Relaxed structures: Pt(001) on YTaO4(−111) (M′-fergusonite structure)

The metal film is strained to fit the substrate, and the learned potential PET-MAD placed it. DFT then relaxed the substrate's upper half and the film's two nearest planes, with the rest of the film rigid.

The interface (48 O, 48 Pt, 12 Ta and 12 Y atoms), relaxed in r2SCAN+rVV10:
120
Lattice="-3.605 6.6696 0 -10.2493 -6.6696 0 0 0 27.4335" pbc="T T F"
O -11.692 -0.645 5.5
O -4.765 -0.645 5.5
O -9.373 2.156 5.817
O -2.446 2.156 5.817
O -7.869 -0.242 5.918
O -0.942 -0.242 5.918
O -9.894 -4.074 6.27
O -6.572 2.596 6.27
Y -7.794 -4.919 6.638
O -7.524 -2.656 6.606
Ta -13.033 -1.29 6.612
Ta -6.106 -1.29 6.612
Y -4.471 1.751 6.638
O -4.202 4.014 6.606
Y -9.635 -1.751 6.705
Y -2.708 -1.751 6.705
Ta -8.015 1.455 6.784
Ta -1.087 1.455 6.784
O -11.722 -2.226 7.593
O -4.795 -2.226 7.593
O -13.073 0.295 7.666
O -9.763 0.344 7.735
O -6.146 0.295 7.666
O -2.836 0.344 7.735
O -8.089 1.886 8.756
O -1.162 1.886 8.756
O -7.825 -4.577 8.892
O -9.31 -2.197 8.924
O -4.503 2.093 8.892
O -5.988 4.472 8.924
O -6.598 -1.752 9.601
O -3.275 4.917 9.601
Ta -9.772 0.858 9.661
Ta -2.845 0.858 9.661
Y -11.433 -2.648 9.783
Y -4.506 -2.648 9.783
Y -9.631 -6.116 9.878
Y -6.309 0.554 9.878
Ta -7.964 -2.95 9.991
Ta -4.649 3.725 9.998
O -11.137 -0.344 10.068
O -4.218 -0.34 10.058
O -8.422 0.088 10.723
O -1.481 0.108 10.704
O -9.876 2.513 10.746
O -9.723 -3.986 10.848
O -2.978 2.514 10.751
O -6.353 2.643 10.874
O -8.041 -2.529 11.906
O -4.772 4.243 11.895
O -11.592 -2.348 12.093
O -4.477 -2.334 12.087
O -12.901 0.127 12.148
O -5.992 0.062 12.183
Ta -9.814 -3.536 12.765
Ta -6.49 3.141 12.791
O -10.267 0.535 12.944
O -3.304 0.513 12.876
Y -6.362 -3.9 13.021
Y -8.112 -0.395 12.996
Y -1.162 -0.349 12.963
Y -3.003 2.862 12.999
O -11.207 -4.725 13.207
Ta -11.634 -0.763 13.242
O -7.845 1.908 13.228
Ta -4.677 -0.719 13.255
O -9.83 -1.843 13.682
O -8.498 -4.312 13.844
O -5.043 2.473 13.789
O -6.329 -1.837 13.936
O -6.533 4.75 13.953
O -3.09 5.106 14.046
Pt -5.829 -2.478 15.845
Pt -13.584 -0.435 15.847
Pt -5.031 0.075 15.762
Pt -4.3 2.557 15.755
Pt -9.144 -4.403 15.87
Pt -6.781 3.692 15.921
Pt -11.004 -1.092 15.96
Pt -2.372 0.109 16.048
Pt -7.561 0.924 15.965
Pt -1.577 2.802 15.998
Pt -8.396 -1.691 16.12
Pt -10.155 1.536 16.052
Pt -5.008 4.913 17.778
Pt -10.09 -2.874 17.914
Pt -3.996 -1.189 17.928
Pt -6.6 -0.615 17.942
Pt -11.872 0.508 17.942
Pt -0.591 1.041 17.879
Pt -5.859 2.149 17.937
Pt -8.437 2.785 17.873
Pt -2.453 4.428 17.895
Pt -7.447 -3.402 17.96
Pt -9.235 -0.034 17.999
Pt -3.236 1.694 17.97
Pt -9.123 -4.475 19.868
Pt -11.733 -3.919 19.868
Pt -5.707 -2.252 19.868
Pt -8.316 -1.696 19.868
Pt -10.926 -1.14 19.868
Pt -13.535 -0.584 19.868
Pt -2.29 -0.029 19.868
Pt -4.9 0.527 19.868
Pt -7.509 1.083 19.868
Pt -10.119 1.639 19.868
Pt -4.093 3.306 19.868
Pt -6.702 3.862 19.868
Pt -10.831 -5.586 21.831
Pt -7.415 -3.363 21.831
Pt -10.024 -2.807 21.831
Pt -12.634 -2.252 21.831
Pt -3.999 -1.14 21.831
Pt -6.608 -0.584 21.831
Pt -9.217 -0.028 21.831
Pt -11.827 0.527 21.831
Pt -3.192 1.639 21.831
Pt -5.801 2.195 21.831
Pt -8.411 2.751 21.831
Pt -4.994 4.974 21.831

The substrate's slab alone (48 O, 12 Ta and 12 Y atoms), relaxed in r2SCAN+rVV10:
72
Lattice="-3.605 6.6696 0 -10.2493 -6.6696 0 0 0 27.4335" pbc="T T F"
O -11.692 -0.645 5.5
O -4.765 -0.645 5.5
O -9.373 2.156 5.817
O -2.446 2.156 5.817
O -7.869 -0.242 5.918
O -0.942 -0.242 5.918
O -9.894 -4.074 6.27
O -6.572 2.596 6.27
Y -7.794 -4.919 6.638
O -7.524 -2.656 6.606
Ta -13.033 -1.29 6.612
Ta -6.106 -1.29 6.612
Y -4.471 1.751 6.638
O -4.202 4.014 6.606
Y -9.635 -1.751 6.705
Y -2.708 -1.751 6.705
Ta -8.015 1.455 6.784
Ta -1.087 1.455 6.784
O -11.722 -2.226 7.593
O -4.795 -2.226 7.593
O -13.073 0.295 7.666
O -9.763 0.344 7.735
O -6.146 0.295 7.666
O -2.836 0.344 7.735
O -8.089 1.886 8.756
O -1.162 1.886 8.756
O -7.825 -4.577 8.892
O -9.31 -2.197 8.924
O -4.503 2.093 8.892
O -5.988 4.472 8.924
O -6.598 -1.752 9.601
O -3.275 4.917 9.601
Ta -9.772 0.858 9.661
Ta -2.845 0.858 9.661
Y -11.433 -2.648 9.783
Y -4.506 -2.648 9.783
Y -9.631 -6.116 9.878
Y -6.309 0.554 9.878
Ta -7.974 -2.95 10.025
Ta -4.652 3.72 10.025
O -11.125 -0.346 10.116
O -4.198 -0.346 10.116
O -8.427 0.114 10.74
O -1.5 0.114 10.74
O -9.926 2.483 10.773
O -2.999 2.483 10.773
O -9.654 -3.976 10.913
O -6.332 2.693 10.913
O -7.979 -2.432 11.939
O -4.657 4.237 11.939
O -11.604 -2.398 12
O -4.677 -2.397 12
O -12.956 0.139 12.072
O -6.029 0.139 12.072
Ta -9.735 -3.55 12.888
Ta -6.413 3.12 12.888
Y -6.346 -3.844 13.032
Ta -11.641 -0.801 13.042
Ta -4.713 -0.801 13.042
Y -8.111 -0.337 12.963
Y -1.184 -0.337 12.963
Y -3.024 2.825 13.032
O -10.221 0.563 13.063
O -3.294 0.563 13.063
O -11.176 -4.689 13.408
O -7.854 1.981 13.408
O -9.878 -1.851 13.746
O -2.951 -1.851 13.746
O -8.373 -4.246 13.852
O -5.051 2.423 13.852
O -12.975 -1.443 14.163
O -6.048 -1.443 14.163

The strained film alone (48 Pt atoms), relaxed in r2SCAN+rVV10:
48
Lattice="-3.605 6.6696 0 -10.2493 -6.6696 0 0 0 27.4335" pbc="T T F"
Pt -9.384 -5.086 16.378
Pt -5.967 -2.863 16.378
Pt -8.577 -2.307 16.378
Pt -11.186 -1.752 16.378
Pt -2.551 -0.64 16.378
Pt -5.16 -0.084 16.378
Pt -7.77 0.472 16.378
Pt -10.379 1.027 16.378
Pt -1.744 2.139 16.378
Pt -4.353 2.695 16.378
Pt -6.963 3.251 16.378
Pt -3.546 5.474 16.378
Pt -7.671 -3.972 18.292
Pt -10.281 -3.416 18.292
Pt -4.255 -1.749 18.292
Pt -6.864 -1.193 18.292
Pt -9.474 -0.637 18.292
Pt -12.083 -0.082 18.292
Pt -0.838 0.474 18.292
Pt -3.448 1.03 18.292
Pt -6.057 1.586 18.292
Pt -8.667 2.142 18.292
Pt -2.641 3.809 18.292
Pt -5.25 4.365 18.292
Pt -9.374 -5.08 20.224
Pt -5.958 -2.857 20.224
Pt -8.567 -2.301 20.224
Pt -11.177 -1.745 20.224
Pt -2.541 -0.633 20.224
Pt -5.151 -0.078 20.224
Pt -7.76 0.478 20.224
Pt -10.37 1.034 20.224
Pt -1.734 2.146 20.224
Pt -4.344 2.701 20.224
Pt -6.953 3.257 20.224
Pt -3.537 5.481 20.224
Pt -7.666 -3.968 22.187
Pt -10.275 -3.412 22.187
Pt -4.249 -1.745 22.187
Pt -6.859 -1.189 22.187
Pt -9.468 -0.633 22.187
Pt -12.078 -0.078 22.187
Pt -0.833 0.478 22.187
Pt -3.442 1.034 22.187
Pt -6.052 1.59 22.187
Pt -8.661 2.146 22.187
Pt -2.635 3.813 22.187
Pt -5.245 4.369 22.187
